Relaxed structures: P63/mmc C(0001) on I4/mcm CsN3(100)

20 cells of C(0001) on 2 of CsN3(100), with [5-4-10] along [010]; the film is strained by +2.5% and −3.3% in the plane and +0.1% along its normal. The learned potential PET-MAD placed the film on the substrate, for up to three pairs of terminations. DFT then relaxed up to 6 Å on each side of the interface, with the rest of the substrate held and the rest of the film rigid, and the same atoms of each slab alone.

The interface (C160Cs24N72), relaxed in r2SCAN+rVV10:
256
Lattice="6.4965 0 0 0 15.9535 0 0 0 44.8" pbc="T T F"
N 5.589 3.95 6.882
N 0.905 7.937 6.858
N 5.589 11.926 6.882
N 0.905 15.914 6.858
Cs 3.238 1.973 7.485
Cs 3.262 5.966 7.485
Cs 3.238 9.949 7.485
Cs 3.262 13.943 7.485
N 0.013 3.966 7.601
N 6.492 7.958 7.591
N 0.013 11.942 7.601
N 6.492 15.935 7.591
N 5.571 0.003 8.335
N 0.946 3.984 8.328
N 5.571 7.979 8.335
N 0.946 11.96 8.328
N 4.046 3.973 9.895
N 2.45 7.955 9.895
N 4.046 11.95 9.895
N 2.45 15.931 9.895
Cs 0 1.989 10.738
N 3.229 3.981 10.74
Cs 6.493 5.977 10.735
N 3.268 7.966 10.74
Cs 0 9.966 10.738
N 3.229 11.957 10.74
Cs 6.493 13.954 10.735
N 3.268 15.942 10.74
N 4.085 0 11.585
N 2.411 3.988 11.585
N 4.085 7.977 11.585
N 2.411 11.965 11.585
N 0.837 0 13.159
N 5.659 3.988 13.159
N 0.837 7.977 13.159
N 5.659 11.965 13.159
N 0 0 13.996
Cs 3.248 1.994 13.996
N 0 3.988 13.996
Cs 3.248 5.983 13.996
N 0 7.977 13.996
Cs 3.248 9.971 13.996
N 0 11.965 13.996
Cs 3.248 13.959 13.996
N 5.659 0 14.833
N 0.837 3.988 14.833
N 5.659 7.977 14.833
N 0.837 11.965 14.833
N 2.411 0 16.407
N 4.085 3.988 16.407
N 2.411 7.977 16.407
N 4.085 11.965 16.407
N 3.248 0 17.244
Cs 0 1.994 17.244
N 3.248 3.988 17.244
Cs 0 5.983 17.244
N 3.248 7.977 17.244
Cs 0 9.971 17.244
N 3.248 11.965 17.244
Cs 0 13.959 17.244
N 4.085 0 18.081
N 2.411 3.988 18.081
N 4.085 7.977 18.081
N 2.411 11.965 18.081
N 0.837 0 19.655
N 5.659 3.988 19.655
N 0.837 7.977 19.655
N 5.659 11.965 19.655
N 0.016 0.007 20.5
Cs 3.242 2.004 20.52
N 6.475 3.996 20.505
Cs 3.251 5.988 20.525
N 0.022 7.975 20.506
Cs 3.251 9.971 20.528
N 6.479 11.964 20.501
Cs 3.254 13.965 20.522
N 5.692 0.014 21.346
N 0.802 11.963 21.349
N 0.794 4.003 21.356
N 5.704 7.974 21.358
N 2.305 0.021 22.948
N 4.192 4.004 22.968
N 2.294 7.985 22.966
N 4.198 11.977 22.951
N 3.252 3.987 23.687
N 3.238 7.981 23.683
N 3.256 11.963 23.672
N 3.244 15.942 23.671
Cs 6.483 1.99 23.767
Cs 0.011 5.977 23.812
Cs 6.481 9.978 23.812
Cs 0.025 13.954 23.768
N 2.321 3.971 24.397
N 4.171 7.977 24.391
N 2.326 11.948 24.383
N 4.173 15.909 24.384
C 4.59 10.178 27.345
C 5.137 11.499 27.338
C 0.042 11.774 27.344
C 4.487 0.331 27.386
C 5.886 0.608 27.378
C 2.216 1.128 27.366
C 3.615 1.404 27.378
C 6.438 1.926 27.379
C 1.342 2.204 27.379
C 4.161 2.724 27.374
C 5.561 3 27.371
C 1.89 3.522 27.386
C 3.288 3.798 27.378
C 6.114 4.318 27.365
C 1.017 4.595 27.374
C 3.838 5.116 27.367
C 5.238 5.392 27.363
C 1.568 5.914 27.363
C 2.967 6.192 27.366
C 5.787 6.712 27.368
C 0.692 6.988 27.36
C 3.515 7.51 27.37
C 4.913 7.785 27.375
C 1.243 8.307 27.355
C 2.642 8.584 27.358
C 5.462 9.103 27.361
C 0.367 9.381 27.358
C 3.19 9.903 27.353
C 0.918 10.7 27.355
C 2.317 10.976 27.362
C 2.865 12.295 27.365
C 4.262 12.573 27.352
C 0.592 13.094 27.352
C 1.992 13.369 27.364
C 4.812 13.893 27.362
C 6.213 14.167 27.359
C 2.541 14.688 27.364
C 3.939 14.966 27.376
C 0.265 15.488 27.361
C 1.666 15.762 27.358
C 2.944 0.222 30.696
C 5.766 0.744 30.697
C 0.669 1.022 30.697
C 3.495 1.54 30.697
C 4.894 1.82 30.697
C 1.222 2.34 30.698
C 2.621 2.614 30.698
C 5.442 3.14 30.697
C 0.346 3.413 30.697
C 3.167 3.935 30.697
C 4.566 4.212 30.696
C 0.896 4.731 30.695
C 2.295 5.011 30.696
C 5.119 5.53 30.694
C 0.022 5.806 30.693
C 2.844 6.33 30.693
C 4.244 6.604 30.693
C 0.569 7.126 30.691
C 1.968 7.403 30.691
C 4.794 7.922 30.69
C 6.193 8.201 30.689
C 2.521 8.72 30.688
C 3.921 8.997 30.688
C 0.246 9.52 30.687
C 1.646 9.793 30.687
C 4.468 10.317 30.686
C 5.867 10.594 30.686
C 2.196 11.112 30.687
C 3.595 11.392 30.688
C 6.419 11.912 30.686
C 1.322 12.187 30.688
C 4.143 12.711 30.689
C 5.543 12.985 30.688
C 1.869 13.507 30.689
C 3.268 13.784 30.691
C 6.094 14.304 30.69
C 0.997 14.582 30.691
C 3.82 15.102 30.694
C 5.22 15.378 30.694
C 1.544 15.902 30.695
C 4.483 0.346 34.034
C 5.883 0.621 34.034
C 2.209 1.144 34.034
C 3.609 1.419 34.034
C 6.431 1.941 34.034
C 1.335 2.217 34.034
C 4.158 2.739 34.034
C 5.558 3.014 34.034
C 1.884 3.537 34.034
C 3.284 3.812 34.034
C 6.107 4.334 34.034
C 1.011 4.61 34.034
C 3.833 5.132 34.034
C 5.233 5.407 34.034
C 1.559 5.93 34.034
C 2.96 6.205 34.034
C 5.782 6.727 34.034
C 0.686 7.003 34.034
C 3.508 7.525 34.034
C 4.909 7.8 34.034
C 1.234 8.323 34.034
C 2.635 8.598 34.034
C 5.457 9.12 34.034
C 0.361 9.396 34.034
C 3.183 9.918 34.034
C 4.584 10.193 34.034
C 0.909 10.716 34.034
C 2.31 10.991 34.034
C 5.132 11.513 34.034
C 0.036 11.789 34.034
C 2.858 12.311 34.034
C 4.259 12.586 34.034
C 0.585 13.109 34.034
C 1.985 13.384 34.034
C 4.807 13.906 34.034
C 6.208 14.182 34.034
C 2.534 14.704 34.034
C 3.934 14.979 34.034
C 0.26 15.502 34.034
C 1.66 15.777 34.034
C 2.957 0.179 37.581
C 5.779 0.701 37.581
C 0.683 0.976 37.581
C 3.506 1.499 37.581
C 4.906 1.774 37.581
C 1.232 2.296 37.581
C 2.632 2.572 37.581
C 5.455 3.094 37.581
C 0.358 3.369 37.581
C 3.181 3.892 37.581
C 4.581 4.167 37.581
C 0.907 4.689 37.581
C 2.308 4.965 37.581
C 5.13 5.487 37.581
C 0.034 5.762 37.581
C 2.856 6.285 37.581
C 4.256 6.56 37.581
C 0.582 7.082 37.581
C 1.983 7.358 37.581
C 4.805 7.88 37.581
C 6.205 8.155 37.581
C 2.531 8.678 37.581
C 3.932 8.953 37.581
C 0.257 9.475 37.581
C 1.658 9.751 37.581
C 4.48 10.273 37.581
C 5.88 10.549 37.581
C 2.206 11.071 37.581
C 3.607 11.346 37.581
C 6.429 11.868 37.581
C 1.333 12.144 37.581
C 4.155 12.666 37.581
C 5.556 12.941 37.581
C 1.881 13.464 37.581
C 3.282 13.739 37.581
C 6.104 14.261 37.581
C 1.008 14.537 37.581
C 3.83 15.059 37.581
C 5.231 15.334 37.581
C 1.557 15.857 37.581

The strained slab of P63/mmc C(0001) alone (C160), relaxed in r2SCAN+rVV10:
160
Lattice="6.4965 0 0 0 15.9535 0 0 0 24" pbc="T T F"
C 4.49 0.389 7.049
C 5.89 0.663 7.049
C 2.215 1.186 7.049
C 3.614 1.461 7.048
C 6.439 1.982 7.049
C 1.341 2.26 7.048
C 4.166 2.779 7.049
C 5.566 3.056 7.048
C 1.891 3.579 7.049
C 3.292 3.853 7.048
C 6.114 4.376 7.049
C 1.017 4.654 7.049
C 3.841 5.172 7.049
C 5.241 5.451 7.049
C 1.568 5.973 7.049
C 2.968 6.246 7.049
C 5.788 6.771 7.049
C 0.691 7.045 7.048
C 3.514 7.567 7.049
C 4.913 7.844 7.048
C 1.242 8.364 7.049
C 2.641 8.642 7.048
C 5.463 9.163 7.049
C 0.367 9.438 7.048
C 3.19 9.961 7.049
C 4.59 10.238 7.048
C 0.916 10.757 7.049
C 2.316 11.036 7.049
C 5.141 11.557 7.049
C 0.044 11.831 7.048
C 2.865 12.355 7.049
C 4.264 12.628 7.048
C 0.591 13.151 7.049
C 1.99 13.427 7.048
C 4.813 13.948 7.049
C 6.213 14.224 7.048
C 2.54 14.746 7.049
C 3.94 15.023 7.049
C 0.267 15.543 7.049
C 1.667 15.82 7.049
C 2.963 0.265 10.377
C 5.783 0.788 10.375
C 0.686 1.065 10.377
C 3.509 1.586 10.375
C 4.909 1.861 10.377
C 1.237 2.383 10.375
C 2.636 2.661 10.377
C 5.459 3.18 10.375
C 0.362 3.457 10.377
C 3.183 3.981 10.375
C 4.584 4.253 10.377
C 0.909 4.777 10.375
C 2.309 5.054 10.377
C 5.133 5.572 10.375
C 0.036 5.851 10.377
C 2.86 6.372 10.375
C 4.26 6.647 10.377
C 0.586 7.17 10.375
C 1.986 7.445 10.377
C 4.81 7.966 10.375
C 6.209 8.244 10.377
C 2.537 8.764 10.375
C 3.937 9.04 10.377
C 0.264 9.563 10.375
C 1.663 9.838 10.377
C 4.486 10.359 10.375
C 5.886 10.636 10.377
C 2.214 11.157 10.375
C 3.613 11.434 10.377
C 6.439 11.954 10.375
C 1.342 12.232 10.377
C 4.163 12.753 10.375
C 5.563 13.026 10.377
C 1.887 13.553 10.375
C 3.288 13.826 10.377
C 6.111 14.346 10.375
C 1.014 14.628 10.377
C 3.838 15.145 10.375
C 5.238 15.42 10.377
C 1.563 15.947 10.375
C 4.493 0.409 13.726
C 5.894 0.684 13.726
C 2.22 1.207 13.726
C 3.62 1.482 13.726
C 6.442 2.005 13.726
C 1.346 2.28 13.726
C 4.168 2.802 13.726
C 5.569 3.078 13.726
C 1.895 3.6 13.726
C 3.295 3.875 13.726
C 6.117 4.398 13.726
C 1.021 4.673 13.726
C 3.844 5.195 13.726
C 5.244 5.471 13.726
C 1.57 5.993 13.726
C 2.97 6.268 13.726
C 5.793 6.791 13.726
C 0.697 7.066 13.726
C 3.519 7.588 13.726
C 4.919 7.864 13.726
C 1.245 8.386 13.726
C 2.646 8.661 13.726
C 5.468 9.184 13.726
C 0.372 9.459 13.726
C 3.194 9.981 13.726
C 4.595 10.257 13.726
C 0.92 10.779 13.726
C 2.321 11.054 13.726
C 5.143 11.577 13.726
C 0.047 11.852 13.726
C 2.869 12.374 13.726
C 4.27 12.65 13.726
C 0.596 13.172 13.726
C 1.996 13.447 13.726
C 4.818 13.97 13.726
C 6.219 14.245 13.726
C 2.544 14.767 13.726
C 3.945 15.043 13.726
C 0.271 15.565 13.726
C 1.671 15.84 13.726
C 2.968 0.242 17.273
C 5.79 0.764 17.273
C 0.694 1.04 17.273
C 3.517 1.562 17.273
C 4.917 1.837 17.273
C 1.243 2.36 17.273
C 2.643 2.635 17.273
C 5.465 3.157 17.273
C 0.369 3.433 17.273
C 3.192 3.955 17.273
C 4.592 4.23 17.273
C 0.918 4.753 17.273
C 2.318 5.028 17.273
C 5.141 5.55 17.273
C 0.044 5.826 17.273
C 2.867 6.348 17.273
C 4.267 6.623 17.273
C 0.593 7.146 17.273
C 1.993 7.421 17.273
C 4.816 7.943 17.273
C 6.216 8.219 17.273
C 2.542 8.741 17.273
C 3.942 9.016 17.273
C 0.268 9.539 17.273
C 1.669 9.814 17.273
C 4.491 10.336 17.273
C 5.891 10.612 17.273
C 2.217 11.134 17.273
C 3.618 11.409 17.273
C 6.44 11.932 17.273
C 1.344 12.207 17.273
C 4.166 12.729 17.273
C 5.566 13.005 17.273
C 1.892 13.527 17.273
C 3.293 13.803 17.273
C 6.115 14.325 17.273
C 1.019 14.6 17.273
C 3.841 15.122 17.273
C 5.242 15.398 17.273
C 1.567 15.92 17.273
